Relaxed crystal structures

SrSnS2 (Fd-3m), relaxed in r2SCAN:
{"group": "Fd-3m", "origin": 2, "cell": {"a": 11.924}, "sites": [["Sn", "16c", 0, 0, 0], ["Sr", "16d", 0.5, 0.5, 0.5], ["S", "32e", 0.2489, 0.2489, 0.2489]]}

SrSnS2 (P4/mmm), relaxed in r2SCAN:
{"group": "P4/mmm", "cell": {"a": 4.197, "c": 5.93}, "sites": [["Sn", "1a", 0, 0, 0], ["Sr", "1d", 0.5, 0.5, 0.5], ["S", "1c", 0.5, 0.5, 0], ["S", "1b", 0, 0, 0.5]]}

SrSnS2 (Pm), relaxed in r2SCAN:
{"group": "Pm", "cell": {"a": 4.246, "b": 4.185, "c": 5.96, "beta": 101.56}, "sites": [["Sn", "1a", 0.083, 0, 0.958], ["Sr", "1b", 0.5005, 0.5, 0.4413], ["S", "1b", 0.6931, 0.5, -0.0362], ["S", "1a", 0.0182, 0, 0.5272]]}

Sr3SnS4 (R3m), relaxed in r2SCAN:
{"group": "R3m", "cell": {"a": 8.568, "c": 10.37}, "sites": [["Sn", "3a", 0, 0, 0.035], ["Sr", "9b", 0.1659, 0.8341, 0.3518], ["S", "9b", 0.8492, 0.1508, 0.1705], ["S", "3a", 0, 0, 0.5207]]}

Na3La3Sn2S8 (R3m), relaxed in r2SCAN:
{"group": "R3m", "cell": {"a": 8.467, "c": 19.841}, "sites": [["Sn", "3a", 0, 0, 0.008], ["Sn", "3a", 0, 0, 0.5162], ["La", "9b", 0.5004, 0.4996, 0.0092], ["Na", "9b", 0.5022, 0.4978, 0.5076], ["S", "9b", 0.487, 0.513, 0.7472], ["S", "9b", 0.4849, 0.5151, 0.2545], ["S", "3a", 0, 0, 0.2647], ["S", "3a", 0, 0, 0.7548]]}

Sn2SeS (R3m), relaxed in r2SCAN:
{"group": "R3m", "cell": {"a": 4.155, "c": 21.431}, "sites": [["Sn", "3a", 0, 0, 0], ["Sn", "3a", 0, 0, 0.4941], ["S", "3a", 0, 0, 0.7308], ["Se", "3a", 0, 0, 0.2325]]}

Li3La3Sn2S8 (R3m), relaxed in r2SCAN:
{"group": "R3m", "cell": {"a": 8.555, "c": 17.957}, "sites": [["Sn", "3a", 0, 0, 0.01], ["Sn", "3a", 0, 0, 0.5284], ["La", "9b", 0.5013, 0.4987, 0.036], ["Li", "9b", 0.5358, 0.4642, 0.5198], ["S", "9b", 0.4758, 0.5242, 0.7674], ["S", "9b", 0.4811, 0.5189, 0.2693], ["S", "3a", 0, 0, 0.2808], ["S", "3a", 0, 0, 0.783]]}

Sr3SnS4 (Cmc21), relaxed in r2SCAN:
{"group": "Cmc2_1", "cell": {"a": 8.587, "b": 8.487, "c": 12.063}, "sites": [["Sn", "4a", 0, 0.0111, 0.008], ["Sr", "4a", 0, 0.4963, 0.0025], ["Sr", "8b", 0.2473, 0.2425, 0.2514], ["S", "4a", 0, -0.0091, 0.2264], ["S", "8b", 0.2246, 0.2223, 0.0019], ["S", "4a", 0, 0.4949, 0.2529]]}

Sr3SnS4 (Fmm2), relaxed in r2SCAN:
{"group": "Fmm2", "cell": {"a": 8.591, "b": 12.017, "c": 8.488}, "sites": [["Sr", "4a", 0, 0, 0], ["Sr", "8b", 0.25, 0.25, 0.2476], ["Sn", "4a", 0, 0, 0.484], ["S", "8c", 0, 0.2482, 0.9954], ["S", "8d", 0.2235, 0, 0.2754]]}
